Relaxed structures: amorphous SiO2/HfO2 with an oxide layer of 50% Nd and 50% Rb

Each slab has the added oxide between SiO2 below and HfO2 above. Learned potentials melted, quenched and relaxed it. DFT then relaxed only its middle, for up to 12 steps.

A slab (Hf24Nd4O104Rb4Si24), relaxed in r2SCAN:
160
Lattice="10.5 0 0 0 10.5 0 0 0 29" pbc="T T F"
O 4.412 6.795 5.049
O 7.144 5.593 5.15
O 6.762 8.245 5.189
O 9.366 8.758 5.197
O 7.743 0.365 5.383
O 1.712 7.989 5.379
O 9.973 4.476 5.631
O 1.966 5.513 5.585
Si 6.051 6.814 5.564
Si 2.872 6.86 5.77
Si 7.913 9.271 5.778
O 7.751 3.126 5.928
Si 8.308 4.665 5.954
Si 0.274 8.526 6.017
O 5.55 1.588 6.059
Si 7.18 1.645 6.258
Si 0.908 4.649 6.491
O 0.64 10.018 6.508
O 3.124 0.401 6.609
O 1.903 3.441 7.014
Si 4.538 0.977 7.177
O 5.881 6.712 7.176
O 10.245 7.582 7.217
O 3.268 7.054 7.347
O 8.402 5.485 7.351
O 7.734 9.245 7.426
Si 1.796 0.036 7.479
O 4.245 4.676 7.552
O 7.498 1.3 7.836
O 0.429 5.288 7.923
Si 4.544 6.226 7.934
Si 3.195 3.532 8.026
Si 9.655 6.299 8.002
O 5.365 10.351 8.027
O 4.045 2.17 8.134
O 1.057 1.199 8.374
Si 6.973 10.341 8.385
O 2.264 9.379 8.525
O 9.341 6.876 9.448
O 2.433 3.388 9.485
O 4.456 6.35 9.525
O 6.753 7.456 9.733
Si 1.61 1.922 9.781
O 7.293 10.188 9.941
Si 2.858 9.649 10.04
O 4.323 8.884 10.146
O 2.752 0.773 10.295
Si 5.241 7.526 10.318
Si 8.117 6.965 10.559
O 0.485 2.311 10.827
Rb 1.119 5.857 10.987
O 8.187 5.537 11.241
O 1.966 9.002 11.257
O 8.396 8.304 11.476
Si 7.647 9.763 11.501
Nd 8.697 3.193 11.563
O 5.417 7.073 11.85
O 6.693 2.741 11.97
O 8.331 0.436 12.312
O 6.148 9.54 12.278
Si 2.201 8.799 12.872
Si 5.338 8.268 12.985
O 3.727 8.361 13.082
Rb 2.422 2.712 13.214
O 1.151 7.639 13.275
Nd 6.283 1.284 13.594
O 9.247 3.631 13.71
Rb 6.717 5.18 13.671
O 2.038 10.073 13.867
O 4.823 3.011 14.279
O 6.01 7.782 14.309
Rb 10.233 1.064 14.418
O 9.914 6.081 14.413
O 4.534 0.073 14.583
Si 0.407 7.313 14.736
Si 9.823 4.512 14.972
O 9.988 8.639 15.069
Si 3.083 10.322 15.193
O 0.839 4.061 15.302
O 6.738 1.661 15.888
O 1.516 7.046 15.854
O 2.327 1.022 15.976
Hf 5.244 3.018 16.16
O 8.77 4.532 16.233
O 3.232 9.059 16.22
O 6.003 4.793 16.397
Nd 5.4 7.989 16.428
O 8.873 0.123 16.473
Si 9.262 9.045 16.481
O 7.873 8.228 16.772
Nd 2.216 4.839 17.011
O 3.636 2.905 17.39
O 3.801 6.643 17.473
O 10.288 8.589 17.686
Hf 7.478 1.061 17.753
Hf 7.503 4.516 17.823
Hf 2.118 8.107 17.77
Hf 2.167 1.479 17.974
O 0.96 3.049 18.029
O 6.013 9.907 17.986
O 6.192 2.813 18.087
O 1.239 6.365 18.277
O 6.469 6.618 18.273
O 1.594 10.082 18.265
O 8.607 2.614 18.386
Hf 7.525 8.387 18.834
O 8.48 10.268 19.021
O 9.023 5.067 19.058
O 3.687 8.398 19.191
O 3.605 1.224 19.393
O 3.689 4.707 19.399
Hf 4.758 6.395 19.415
Hf 10.175 3.137 19.549
Hf 10.405 9.794 19.534
Hf 4.85 3.054 19.601
Hf 10.361 6.429 19.668
Hf 4.806 10.075 19.681
O 0.586 1.262 19.942
O 6.169 4.64 20.003
O 9.002 7.946 19.953
O 6.103 1.175 20.102
O 1.043 8.202 20.088
O 0.811 4.675 20.194
O 6.052 8.321 20.164
O 4.947 2.953 21.746
O 10.201 2.951 21.722
O 4.946 6.452 21.745
O 10.2 6.45 21.722
O 4.946 9.951 21.746
O 10.199 9.951 21.722
O 2.229 2.945 21.931
O 7.474 2.954 21.929
O 2.228 6.446 21.928
O 7.473 6.451 21.93
O 2.229 9.947 21.931
O 7.471 9.952 21.932
Hf 1.114 1.196 22.21
Hf 6.359 1.203 22.227
Hf 1.114 4.696 22.207
Hf 6.359 4.702 22.228
Hf 1.114 8.197 22.207
Hf 6.359 8.201 22.227
Hf 3.694 2.945 23.329
Hf 8.951 2.951 23.309
Hf 3.693 6.446 23.327
Hf 8.951 6.45 23.309
Hf 3.694 9.946 23.329
Hf 8.95 9.95 23.309
O 2.546 1.196 23.75
O 4.989 1.2 23.701
O 7.803 1.204 23.744
O 10.242 1.201 23.677
O 2.546 4.696 23.745
O 4.99 4.699 23.703
O 7.805 4.703 23.745
O 10.245 4.698 23.678
O 2.546 8.195 23.745
O 4.99 8.197 23.702
O 7.804 8.2 23.744
O 10.243 8.201 23.676

A slab (Hf24Nd4O104Rb4Si24), relaxed in r2SCAN:
160
Lattice="10.5 0 0 0 10.5 0 0 0 29" pbc="T T F"
O 4.008 6.889 5.05
O 0.987 2.714 5.188
O 1.86 5.415 5.176
O 1.375 8.033 5.234
O 0.278 0.039 5.38
O 5.607 4.732 5.42
O 6.736 7.254 5.435
Si 2.464 6.873 5.647
O 9.162 8.438 5.588
Si 5.41 6.345 5.744
O 5.872 1.86 5.771
Si 0.933 4.253 5.809
O 9.908 4.815 5.915
Si 0.179 8.973 5.887
Si 1.073 1.298 6.04
O 6.916 9.828 6.033
Si 6.163 3.413 6.237
Si 7.649 8.38 6.226
O 2.594 0.757 6.261
O 7.766 3.491 6.256
Si 6.219 0.589 6.768
Si 8.824 4.387 7.056
O 1.383 4.031 7.339
O 5.21 6.527 7.343
O 2.664 7.051 7.267
O 4.829 0.07 7.464
O 0.377 8.959 7.485
O 0.527 1.597 7.569
Si 3.307 0.58 7.716
O 5.564 3.476 7.738
O 8.032 5.595 7.735
O 7.77 8.082 7.836
O 7.292 1.156 7.88
Si 3.836 6.4 8.194
O 3.392 2.081 8.338
Si 0.557 3.048 8.318
O 9.531 3.603 8.296
O 3.46 4.846 8.316
Si 4.21 3.451 8.602
Si 1.495 8.772 8.582
O 2.446 10.055 8.678
Si 7.992 6.79 8.839
O 3.673 7.445 9.4
Si 7.594 0.624 9.5
O 1.265 3.197 9.716
O 6.624 6.984 9.748
O 9.233 0.607 9.826
O 9.197 6.601 9.822
O 0.985 8.032 9.838
O 6.919 9.688 9.94
O 4.553 3.56 10.172
O 6.96 1.695 10.559
Si 6.703 8.258 10.813
Si 3.802 7.45 11.044
Si 9.965 0.653 11.319
Si 1.108 3.253 11.341
O 3.634 5.877 11.368
O 5.132 8.282 11.38
Si 4.016 4.27 11.539
Si 0.948 8.31 11.498
O 0.69 1.688 11.601
O 0.231 9.758 11.617
O 2.604 8.342 11.707
O 2.645 3.442 11.917
O 0.176 4.352 11.921
Rb 4.352 0.476 12.042
O 7.709 7.964 11.975
Si 7.48 2.107 12.089
Nd 8.947 5.899 12.087
O 7.738 3.691 12.192
O 8.788 1.104 12.334
O 0.305 7.239 12.423
O 5.05 4.195 12.692
O 6.431 1.806 13.278
Rb 2.13 5.817 13.87
Hf 6.591 4.074 14.04
O 8.212 5.233 14.345
Rb 2.376 1.999 14.663
O 4.69 0.103 14.769
O 5.385 5.495 15.107
Rb 9.812 0.488 15.24
O 7.619 2.849 15.335
O 4.982 3.093 15.357
Hf 6.128 1.337 15.506
O 0.262 3.422 15.773
O 3.41 7.583 15.813
Si 4.455 4.486 16.032
O 1.776 9.945 15.957
Hf 8.969 4.213 16.136
O 2.838 4.382 16.056
Hf 3.679 9.521 16.102
O 7.361 10.4 16.093
Nd 6.115 6.923 17.031
Nd 1.394 7.282 17.099
O 7.872 5.633 17.171
O 3.417 0.827 17.325
O 10.489 5.397 17.255
O 5.866 1.508 17.548
O 4.947 4.966 17.509
O 5.209 9.079 17.535
Hf 1.398 3.891 17.552
O 0.051 9.153 17.638
O 0.737 1.846 17.832
O 8.802 3.199 17.968
Hf 6.891 10.266 18.027
Hf 1.655 0.044 18.098
O 2.67 8.68 18.24
O 2.311 5.641 18.469
O 7.735 8.365 18.454
O 3.019 3.237 18.74
O 8.433 0.404 19.057
Hf 4.344 1.745 19.05
Nd 9.09 5.396 19.125
Hf 9.757 1.962 19.205
Hf 4.012 5.04 19.32
Hf 9.481 8.976 19.27
Hf 4.213 8.979 19.382
O 5.007 7.007 19.51
O 5.608 0.013 19.738
O 3.044 0.223 19.674
O 0.22 3.701 19.725
O 10.431 7.227 19.683
O 0.316 0.107 19.785
O 5.342 3.525 19.818
O 4.241 1.858 21.422
O 9.491 1.861 21.41
O 4.241 5.357 21.422
O 9.495 5.363 21.407
O 4.237 8.865 21.422
O 9.491 8.871 21.408
O 1.523 1.862 21.613
O 6.769 1.859 21.616
O 1.523 5.359 21.61
O 6.769 5.362 21.608
O 1.52 8.863 21.615
O 6.767 8.862 21.609
Hf 0.406 0.114 21.895
Hf 5.652 0.111 21.905
Hf 0.408 3.61 21.893
Hf 5.655 3.61 21.902
Hf 0.41 7.111 21.891
Hf 5.654 7.111 21.902
Hf 2.992 1.858 23.008
Hf 8.246 1.86 22.998
Hf 2.991 5.356 23.006
Hf 8.245 5.362 22.992
Hf 2.99 8.86 23.008
Hf 8.244 8.862 22.994
O 1.845 0.112 23.429
O 4.288 0.11 23.383
O 7.098 0.109 23.427
O 9.54 0.114 23.371
O 1.844 3.611 23.429
O 4.289 3.606 23.378
O 7.099 3.614 23.423
O 9.539 3.612 23.363
O 1.847 7.108 23.424
O 4.289 7.109 23.378
O 7.1 7.113 23.422
O 9.542 7.114 23.36

A slab (Hf24Nd4O104Rb4Si24), relaxed in r2SCAN:
160
Lattice="10.5 0 0 0 10.5 0 0 0 30" pbc="T T F"
O 7.545 0.778 5.444
O 10.329 0.141 5.56
O 1.851 8.677 5.672
O 4.796 1.503 5.788
O 2.276 0.732 5.938
O 2.401 5.958 5.89
O 6.737 3.185 5.956
Si 8.825 0.057 6.173
Si 6.364 1.635 6.201
O 4.416 7.71 6.173
O 8.548 8.969 6.167
Si 2.773 7.508 6.325
Si 1.202 10.078 6.265
O 2.776 3.269 6.448
O 6.147 5.694 6.368
Si 3.366 1.736 6.555
O 0.393 4.509 6.904
Si 2.027 4.667 6.858
Si 6.69 4.343 7.068
O 9.346 6.672 7.109
Si 5.548 6.995 7.129
Si 8.456 7.984 7.433
O 8.212 4.478 7.611
O 6.854 7.806 7.641
O 8.913 0.657 7.705
Si 9.656 5.201 7.719
O 6.475 1.238 7.783
O 2.497 7.604 7.925
O 0.888 9.844 7.856
O 3.584 1.217 8.07
O 5.593 3.934 8.211
O 2.55 5.073 8.346
O 4.798 6.534 8.49
O 9.142 8.653 8.738
Si 7.773 1.135 8.767
Si 3.217 6.475 8.836
Si 0.05 9.358 9.158
O 10.115 5.268 9.267
O 8.185 2.556 9.39
Si 3.92 1.141 9.633
Si 5.452 3.618 9.833
O 0.822 8.177 9.872
O 7.465 0.178 10.046
O 5.246 2.007 9.988
O 10.411 0.075 10.178
O 2.644 1.89 10.296
O 2.871 6.738 10.388
O 4.156 10.202 10.372
O 4.036 4.15 10.535
O 6.745 4.164 10.61
Si 10.489 4.976 10.812
Si 8.2 3.175 10.95
O 1.315 4.054 10.877
Rb 7.216 6.921 10.957
Si 2.717 3.312 11.068
Si 1.561 7.451 11.077
O 9.687 2.312 11.327
O 9.044 4.561 11.431
Si 7.407 0.583 11.647
Si 10.149 0.818 11.586
O 0.476 6.315 11.609
Si 4.564 9.932 11.947
O 7.31 2.171 11.951
O 8.836 0.043 12.284
O 4.643 8.342 12.266
O 1.868 8.385 12.303
O 6.102 10.388 12.259
O 0.97 0.83 12.507
O 2.849 2.858 12.646
O 3.558 0.28 12.898
Si 2.353 1.359 13.201
O 5.985 6.274 13.397
Si 5.043 7.541 13.646
Nd 1.541 7.8 14.428
O 3.751 6.878 14.462
O 5.539 8.671 14.739
O 2.072 1.473 14.753
Nd 5.031 4.612 14.858
Rb 10.018 2.628 15.29
O 10.258 8.954 15.638
O 4.752 2.532 15.936
O 6.973 4.297 15.967
O 2.741 8.819 16.202
Nd 7.933 9.574 16.203
O 1.071 6.43 16.265
O 7.9 1.391 16.391
Nd 3.277 0.743 16.544
Hf 4.757 7.861 16.479
O 6.864 7.479 16.695
O 4.859 5.902 16.807
Hf 6.286 2.154 17.131
O 5.556 0.207 17.205
Hf 0.877 8.725 17.281
Hf 6.886 5.621 17.436
O 1.254 0.107 17.761
Hf 0.409 5.487 17.82
O 1.148 3.627 17.977
O 8.91 4.911 18.135
O 4.804 8.532 18.323
O 8.595 9.46 18.287
O 5.879 3.955 18.389
O 10.309 7.421 18.451
O 3.578 1.04 18.909
O 2.036 8.497 19.063
O 6.176 1.526 19.338
O 7.386 6.643 19.378
Hf 5.211 10.139 19.377
O 1.617 5.709 19.464
Hf 1.994 0.028 19.69
Rb 8.902 1.375 19.837
Hf 1.549 3.482 19.93
Hf 8.497 8.357 19.888
O 1.008 1.634 20.092
Hf 5.317 3.114 20.117
Rb 4.482 6.607 20.067
Hf 8.58 5.149 20.163
Hf 0.996 7.419 20.343
O 6.85 9.419 20.532
O 3.479 3.874 20.557
O 10.257 4.087 20.638
O 10.407 9.268 20.617
O 6.881 4.175 20.746
O 9.687 6.685 20.673
O 3.619 9.734 20.698
O 1.616 2.815 22.334
O 5.117 2.815 22.331
O 8.619 2.817 22.329
O 1.609 8.066 22.326
O 5.118 8.065 22.326
O 8.628 8.067 22.326
O 1.616 0.094 22.52
O 5.117 0.09 22.522
O 8.619 0.093 22.517
O 1.614 5.341 22.522
O 5.115 5.34 22.523
O 8.617 5.343 22.518
Hf 3.363 4.226 22.816
Hf 6.867 4.227 22.813
Hf 10.364 4.224 22.814
Hf 3.364 9.479 22.809
Hf 6.87 9.478 22.808
Hf 10.367 9.474 22.811
Hf 1.616 1.56 23.916
Hf 5.117 1.562 23.913
Hf 8.619 1.56 23.911
Hf 1.613 6.813 23.91
Hf 5.116 6.812 23.91
Hf 8.618 6.812 23.909
O 3.366 0.414 24.337
O 6.868 0.413 24.336
O 10.367 0.409 24.339
O 3.367 2.855 24.289
O 6.868 2.854 24.284
O 10.363 2.852 24.287
O 3.365 5.666 24.338
O 6.867 5.665 24.336
O 10.364 5.661 24.338
O 3.363 8.106 24.277
O 6.869 8.105 24.278
O 10.367 8.104 24.289

A slab (Hf24Nd4O104Rb4Si24), relaxed in r2SCAN:
160
Lattice="10.5 0 0 0 10.5 0 0 0 29" pbc="T T F"
O 3.939 5.173 5.196
O 6.318 6.711 5.173
O 1.421 1.264 5.427
O 8.316 8.392 5.352
O 9.181 1.003 5.493
O 1.202 4.577 5.492
O 3.978 0.631 5.628
O 0.269 9.429 5.628
O 8.992 4.563 5.69
O 10.44 6.802 5.699
O 5.67 9.144 5.66
O 6.534 1.057 5.852
Si 5.37 5.598 5.865
Si 6.825 8.054 5.934
Si 0.126 0.5 6.011
O 6.305 4.277 6.021
Si 2.709 4.539 6.084
Si 9.786 8.22 6.058
Si 10.389 5.257 6.172
Si 5.329 0.082 6.302
Si 2.78 1.459 6.296
O 3.137 3.019 6.381
Si 7.97 1.132 6.575
Si 7.769 4.099 6.68
O 8.038 2.604 7.21
O 4.993 6.322 7.265
O 2.613 5.385 7.468
O 0.086 0.824 7.623
O 7.034 8.044 7.563
O 9.595 8.329 7.673
O 8.042 10.459 7.687
O 2.591 0.856 7.797
O 10.423 5.112 7.807
O 5.168 0.045 7.925
O 7.86 4.992 8.029
Si 3.793 6.082 8.309
Si 8.206 8.943 8.252
Si 1.27 0.757 8.724
Si 9.235 4.966 8.899
O 3.534 7.388 9.231
O 4.322 4.85 9.314
Si 4.891 0.632 9.396
O 4.272 2.152 9.542
O 1.159 9.838 9.523
O 6.598 3.235 9.669
O 0.973 1.942 9.794
O 9.004 6.247 9.824
O 8.229 8.832 9.836
O 9.703 3.84 9.922
Si 5.016 3.558 9.992
O 6.328 0.684 10.136
O 3.933 10.036 10.085
O 8.791 1.513 10.239
Si 7.255 1.959 10.471
Si 3.817 8.458 10.483
Si 10.129 2.43 10.62
Si 8.838 7.575 10.678
Si 0.926 9.176 11.028
O 10.38 7.905 11.055
O 5.187 8.087 11.249
O 2.415 8.448 11.343
Rb 1.812 5.337 11.521
O 4.957 3.785 11.607
O 7.748 7.305 11.839
O 7.158 2.359 12.043
O 0.39 10.224 12.071
O 10.255 2.511 12.189
Si 6.431 8.194 12.395
O 7.017 9.647 12.739
Si 5.896 3.155 12.826
Rb 2.949 0.371 13.185
Nd 8.886 0.62 13.153
O 5.074 2.077 13.659
O 5.846 7.553 13.725
O 6.522 4.173 13.903
O 1.414 5.508 14.101
Rb 9.061 5.922 14.069
O 0.912 8.482 14.9
O 10.129 0.37 15.021
O 7.435 0.918 14.984
Rb 1.312 2.9 15.071
Hf 1.812 6.775 15.42
Nd 6.239 9.47 15.384
Nd 5.722 5.949 15.468
O 3.684 7.213 15.525
Hf 5.977 2.417 15.57
O 7.828 7.899 15.715
Si 0.741 9.874 15.726
O 2.061 0.309 15.793
O 4.684 3.864 16.114
O 4.98 0.938 16.311
O 7.576 2.949 16.71
Nd 8.871 0.924 17.052
O 10.374 9.449 17.112
O 7.407 5.8 17.19
O 2.167 5.888 17.267
O 9.935 6.013 17.343
O 4.93 8.964 17.282
O 10.242 2.771 17.402
Hf 3.408 0.482 17.596
O 2.697 2.427 17.561
O 4.793 5.975 17.585
Hf 8.519 7.644 17.6
O 2.368 9.203 17.595
O 7.505 9.694 17.712
Hf 8.699 4.259 17.827
Hf 3.523 4.244 17.866
Hf 3.503 7.578 17.898
Hf 0.943 2.422 19.019
Hf 0.753 5.935 18.998
Hf 5.978 9.308 19.011
Hf 0.835 9.414 19.03
O 1.963 0.64 19.129
Hf 6.183 5.705 19.095
O 7.177 7.534 19.071
O 4.696 0.374 19.214
O 1.944 4.25 19.183
O 9.954 0.677 19.323
O 7.415 4.231 19.261
O 1.961 7.535 19.295
O 9.9 7.781 19.311
O 4.654 4.274 19.44
O 9.976 4.26 19.465
O 4.674 7.722 19.515
O 0.59 2.424 21.109
O 5.841 2.424 21.111
O 0.591 5.933 21.107
O 5.841 5.929 21.11
O 0.593 9.431 21.108
O 5.842 9.43 21.11
O 3.314 2.434 21.304
O 8.563 2.435 21.304
O 3.314 5.933 21.305
O 8.562 5.934 21.303
O 3.314 9.432 21.303
O 8.565 9.432 21.304
Hf 4.429 0.683 21.593
Hf 9.679 0.683 21.591
Hf 4.428 4.184 21.597
Hf 9.677 4.185 21.593
Hf 4.429 7.684 21.594
Hf 9.679 7.683 21.591
Hf 1.843 2.43 22.693
Hf 7.093 2.431 22.695
Hf 1.842 5.932 22.693
Hf 7.094 5.932 22.695
Hf 1.843 9.432 22.693
Hf 7.095 9.431 22.694
O 0.55 0.683 23.065
O 2.99 0.682 23.117
O 5.801 0.684 23.066
O 8.242 0.682 23.117
O 0.55 4.184 23.062
O 2.991 4.182 23.121
O 5.8 4.182 23.068
O 8.242 4.184 23.12
O 0.55 7.684 23.065
O 2.991 7.682 23.118
O 5.8 7.686 23.066
O 8.242 7.681 23.119

A slab (Hf24Nd4O104Rb4Si24), relaxed in r2SCAN:
160
Lattice="10.5 0 0 0 10.5 0 0 0 30" pbc="T T F"
O 1.486 5.811 5.439
O 1.448 0.438 5.733
O 2.027 2.975 5.695
O 0.643 8.482 5.795
O 9.312 0.175 6.114
O 3.98 1.221 6.11
O 10.128 4.132 6.192
Si 1.259 4.335 6.152
O 6.756 0.891 6.276
Si 1.515 7.2 6.348
Si 2.407 1.551 6.428
O 5.111 9.277 6.356
Si 0.287 9.986 6.355
O 3.102 7.544 6.562
Si 5.26 0.381 6.681
Si 8.188 0.898 7.088
Si 4.492 8.036 7.24
O 8.543 2.497 7.414
Si 9.067 4.085 7.447
O 7.865 5.227 7.368
O 5.612 6.841 7.435
O 1.867 4.511 7.655
O 0.76 6.857 7.754
O 0.387 9.993 7.978
O 2.063 1.444 8.059
Si 6.961 6.324 8.234
O 5.217 0.581 8.281
O 8.077 10.421 8.433
Si 0.943 5.465 8.575
O 10.018 4.666 8.698
O 7.754 7.709 8.667
O 4.125 8.691 8.697
Si 0.948 0.635 8.979
O 10.221 1.656 9.251
Si 7.773 9.172 9.441
Si 4.861 9.972 9.39
O 6.777 5.511 9.678
O 6.249 9.388 9.981
O 1.434 5.735 10.065
O 1.594 0.145 10.344
O 8.197 3.247 10.349
Si 9.624 2.397 10.581
O 4.102 10.403 10.714
O 8.685 9.255 10.754
O 0.337 3.41 10.933
Si 7.502 4.638 10.907
Rb 4.28 6.532 11.048
Si 1.226 4.699 11.338
Si 2.76 0.496 11.427
O 9.264 1.183 11.558
O 3.051 2.033 11.665
O 2.718 4.34 11.685
O 8.624 5.378 11.781
O 6.282 4.394 11.955
Rb 6.259 1.3 12.142
Si 9.075 10.131 12.135
O 0.508 5.511 12.551
O 0.007 9.501 12.555
O 2.452 10.213 12.787
Si 3.203 3.162 12.925
Si 9.547 4.959 13.091
O 9.726 3.312 13.251
O 8.062 10.208 13.34
O 4.196 4.428 13.41
Si 5.787 4.62 13.547
Si 1.056 10.081 13.655
O 1.834 3.279 13.826
O 4.098 2.024 13.858
O 0.422 1.05 14.087
Si 0.408 2.674 14.241
O 6.331 3.324 14.4
O 6.009 5.952 14.368
O 9.053 5.488 14.475
Rb 2.53 6.418 14.505
O 1.317 9.137 14.884
Si 5.159 2.237 15.086
O 6.066 0.95 15.332
Rb 6.603 8.54 15.538
O 10.456 3.067 15.716
Nd 8.287 1.298 15.799
O 4.591 3.081 16.33
O 0.595 6.223 16.271
Hf 9.658 4.937 16.436
Nd 6.237 4.846 16.639
Nd 0.094 8.354 16.673
O 8.028 3.371 16.808
O 8.734 9.876 16.783
O 8.221 6.309 16.909
O 1.77 0.938 18.411
Nd 3.101 2.925 18.383
O 4.578 5.16 18.37
O 1.763 8.262 18.406
O 7.116 1.248 18.469
O 9.701 4.696 18.52
O 1.907 4.954 18.531
O 4.399 0.941 18.583
O 9.58 1.323 18.606
O 4.291 8.25 18.616
O 7.085 8.271 18.591
O 9.598 8.217 18.733
O 7.136 4.778 18.777
Hf 8.284 10.037 18.877
Hf 8.278 2.961 18.962
Hf 3.034 6.547 18.999
Hf 8.221 6.579 19.014
Hf 3.046 9.964 19.018
Hf 0.483 1.238 20.066
Hf 5.685 1.241 20.096
Hf 0.533 4.718 20.109
Hf 5.692 8.293 20.136
O 1.53 2.957 20.167
Hf 5.639 4.749 20.179
Hf 0.463 8.253 20.22
O 6.819 2.951 20.373
O 4.328 3.066 20.436
O 1.603 6.564 20.442
O 6.769 6.557 20.446
O 6.811 10.031 20.351
O 1.608 9.948 20.459
O 9.549 10.014 20.545
O 9.547 3.063 20.583
O 4.255 6.46 20.611
O 9.561 6.456 20.581
O 4.288 9.956 20.644
O 5.438 1.25 22.265
O 0.185 1.259 22.253
O 0.186 4.757 22.256
O 5.442 4.752 22.262
O 5.442 8.245 22.268
O 0.189 8.254 22.257
O 2.911 1.245 22.449
O 8.157 1.26 22.456
O 2.911 4.744 22.45
O 8.159 4.762 22.461
O 2.915 8.244 22.456
O 8.16 8.257 22.46
Hf 4.027 2.997 22.742
Hf 9.273 3.009 22.741
Hf 4.029 6.493 22.745
Hf 9.275 6.508 22.745
Hf 4.028 9.996 22.747
Hf 9.272 10.009 22.74
Hf 1.438 1.247 23.837
Hf 1.439 4.745 23.84
Hf 1.44 8.245 23.841
Hf 6.689 1.255 23.85
Hf 6.688 4.755 23.852
Hf 6.691 8.252 23.854
O 0.145 3.005 24.213
O 5.395 3.004 24.219
O 0.143 6.503 24.218
O 5.392 6.496 24.227
O 0.142 10.009 24.211
O 5.391 10.002 24.226
O 2.587 2.994 24.263
O 7.838 3.006 24.272
O 2.584 6.492 24.264
O 7.837 6.508 24.278
O 2.583 9.995 24.264
O 7.834 10.006 24.269

A slab (Hf24Nd4O104Rb4Si24), relaxed in r2SCAN:
160
Lattice="10.5 0 0 0 10.5 0 0 0 30" pbc="T T F"
O 1.109 0.936 5.542
O 3.78 10.468 5.464
O 6.567 9.819 5.722
O 9.047 0.356 5.753
O 8.426 7.992 5.881
Si 2.573 0.771 6.223
Si 8.095 9.594 6.255
Si 10.237 1.318 6.377
O 10.096 2.97 6.388
O 6.473 6.124 6.379
Si 5.128 10.182 6.388
O 3.135 2.263 6.562
O 8.878 5.301 6.626
Si 7.968 6.648 6.736
O 5.051 3.951 6.907
O 5.435 1.147 7.069
Si 9.962 4.317 7.35
O 4.681 8.892 7.273
Si 4.541 2.48 7.358
Si 5.628 5.337 7.53
O 0.673 5.413 7.629
O 2.347 10.496 7.659
O 10.433 0.871 7.932
O 8.275 9.634 7.867
O 2.32 7.533 8.048
O 4.578 6.407 8.138
O 7.896 7.128 8.306
Si 3.906 7.888 8.287
Si 0.96 6.769 8.523
O 10.276 7.886 8.511
O 6.603 4.826 8.729
Si 1.273 0.52 8.763
O 9.624 3.639 8.796
Si 8.754 8.41 8.819
O 4.354 2.448 8.964
O 1.905 1.795 9.542
Rb 6.387 0.782 9.7
O 4.12 8.35 9.821
O 0.936 9.914 9.921
O 1.217 6.378 10.081
Si 3.3 2.351 10.232
Si 6.68 5.393 10.241
O 8.414 8.686 10.329
Si 9.25 3.897 10.375
O 6.231 6.913 10.506
O 8.239 5.157 10.634
O 3.079 3.912 10.663
O 8.477 2.538 10.804
O 5.666 4.509 11.123
Si 5.031 7.842 11.13
O 3.683 6.296 11.31
O 4.013 1.523 11.371
O 10.478 4.087 11.37
Si 2.054 6.674 11.435
O 5.737 9.366 11.415
Si 1.044 9.582 11.52
O 8.093 0.266 11.747
Si 4.126 4.657 11.679
O 1.998 8.279 11.766
Si 8.558 9.24 11.833
Si 8.326 1.786 12.239
O 10.124 9.094 12.185
O 1.411 0.46 12.267
O 1.547 5.709 12.613
O 5.092 7.665 12.831
Si 0.555 4.408 12.882
O 7.65 8.541 12.978
Si 6.018 9.032 13.021
O 9.676 1.709 13.136
O 4.139 4.131 13.147
O 7.201 2.35 13.179
O 1.399 3.002 13.239
Si 0.786 1.483 13.394
Nd 4.774 1.948 13.627
Rb 7.266 5.66 13.659
O 10.011 4.838 13.994
O 5.736 10.111 14.128
O 0.931 0.835 14.825
Rb 9.758 9.088 15.303
O 3.564 1.079 15.425
Nd 8.436 2.253 15.508
O 6.044 2.43 15.538
O 5.616 5.528 15.6
O 0.136 3.037 16.053
Hf 1.982 2.152 16.198
O 3.261 3.665 16.435
Nd 10.382 5.23 16.482
Nd 5.379 0.43 16.715
O 7.996 0.374 16.665
Hf 5.57 4.055 16.673
O 8.973 7.021 16.726
Rb 3.625 7.082 16.701
O 7.751 3.838 17.071
O 4.854 9.146 18.028
O 1.598 5.157 18.087
O 1.973 2.004 18.156
O 4.788 2.279 18.193
O 4.633 5.062 18.28
O 10.022 9.029 18.371
O 9.805 1.923 18.476
Hf 8.709 0.145 18.611
Hf 3.045 3.735 18.608
Hf 8.604 7.349 18.633
O 9.472 5.318 18.673
Hf 8.455 3.438 18.991
O 7.327 1.549 19.168
O 6.792 6.721 19.17
O 7.478 9.15 19.189
Hf 5.551 8.845 19.799
O 1.648 7.21 19.876
O 1.748 0.091 20.035
Hf 0.732 1.812 19.992
Hf 5.605 2.054 20.02
O 6.835 3.885 20.026
Hf 0.62 5.48 19.962
Hf 5.535 5.488 20.024
Hf 0.699 8.927 20.081
O 1.71 3.668 20.167
O 4.887 0.188 20.422
O 9.653 7.22 20.436
O 9.701 0.208 20.474
O 9.72 3.6 20.535
O 4.311 3.676 20.456
O 4.53 7.209 20.497
O 0.403 1.937 22.131
O 5.656 1.937 22.137
O 0.406 5.433 22.129
O 5.656 5.438 22.137
O 0.405 8.934 22.131
O 5.659 8.934 22.135
O 3.131 1.939 22.333
O 8.376 1.938 22.325
O 3.129 5.44 22.331
O 8.379 5.441 22.324
O 3.128 8.941 22.333
O 8.38 8.938 22.325
Hf 4.244 0.19 22.624
Hf 9.494 0.19 22.613
Hf 4.245 3.691 22.622
Hf 9.493 3.689 22.611
Hf 4.243 7.191 22.623
Hf 9.495 7.189 22.612
Hf 1.657 1.938 23.717
Hf 6.91 1.936 23.719
Hf 1.657 5.436 23.718
Hf 6.912 5.439 23.718
Hf 1.655 8.938 23.719
Hf 6.913 8.935 23.719
O 0.364 0.188 24.086
O 2.804 0.189 24.148
O 5.618 0.188 24.094
O 8.06 0.187 24.14
O 0.364 3.689 24.085
O 2.805 3.689 24.145
O 5.617 3.691 24.094
O 8.058 3.689 24.137
O 0.363 7.189 24.086
O 2.803 7.189 24.146
O 5.617 7.193 24.093
O 8.06 7.187 24.142
